Relaxed surfaces of Ta2VS6 (Cm)

Miller indices refer to the conventional cell with roughly a = 5.7 Å, b = 9.9 Å, c = 7.5 Å, beta = 104.5°. A slab's termination, or an adsorbate's site, needn't be the most stable one. Unless it was free, the lattice is the bulk crystal's, which may come from another functional.

A (001) slab (48 S, 16 Ta and 8 V atoms), relaxed in r2SCAN+rVV10 with the first 24 atoms held:
72
Lattice="9.8885 0 0 -0.0003 11.402 0 0 0 24.1024" pbc="T T F"
S 0.823 1.397 10.517
S 4.141 1.434 10.524
S 7.39 1.436 10.526
S 5.766 4.245 10.522
S 2.45 4.285 10.517
S 9.082 4.284 10.519
S 0.823 7.098 10.517
S 4.141 7.135 10.524
S 7.39 7.137 10.526
S 5.766 9.946 10.522
S 2.45 9.986 10.517
S 9.082 9.985 10.519
S 9.059 2.343 13.586
S 2.49 2.383 13.577
S 5.741 2.383 13.58
S 0.799 5.233 13.585
S 4.116 5.192 13.58
S 7.432 5.232 13.585
S 9.059 8.044 13.586
S 2.49 8.084 13.577
S 5.741 8.084 13.58
S 0.799 10.934 13.585
S 4.116 10.893 13.58
S 7.431 10.933 13.585
S 4.142 1.436 7.45
S 4.142 7.137 7.45
S 0.822 1.395 7.459
S 7.39 1.436 7.451
S 5.767 4.243 7.452
S 2.449 4.285 7.457
S 9.083 4.285 7.458
S 0.821 7.096 7.459
S 7.39 7.137 7.451
S 5.767 9.944 7.452
S 2.449 9.986 7.457
S 9.083 9.986 7.458
Ta 2.476 2.371 8.988
V 5.766 2.38 8.989
Ta 9.056 2.371 8.989
V 0.822 5.215 8.99
Ta 4.124 5.226 8.987
Ta 7.408 5.226 8.989
Ta 2.476 8.072 8.988
V 5.766 8.081 8.989
Ta 9.056 8.072 8.989
V 0.822 10.916 8.99
Ta 4.124 10.927 8.987
Ta 7.408 10.927 8.989
Ta 2.474 0.472 15.112
Ta 5.758 0.472 15.113
V 9.06 0.462 15.114
Ta 0.826 3.318 15.112
V 4.115 3.327 15.113
Ta 7.406 3.318 15.114
Ta 2.474 6.173 15.112
Ta 5.757 6.173 15.113
V 9.06 6.163 15.114
Ta 0.825 9.019 15.112
V 4.115 9.028 15.113
Ta 7.406 9.019 15.114
S 9.06 2.343 16.645
S 0.8 5.232 16.645
S 4.115 5.191 16.65
S 7.432 5.233 16.646
S 9.06 8.044 16.645
S 0.799 10.933 16.645
S 4.115 10.892 16.65
S 7.432 10.934 16.646
S 2.491 2.383 16.651
S 5.74 2.383 16.653
S 2.491 8.084 16.651
S 5.74 8.084 16.653
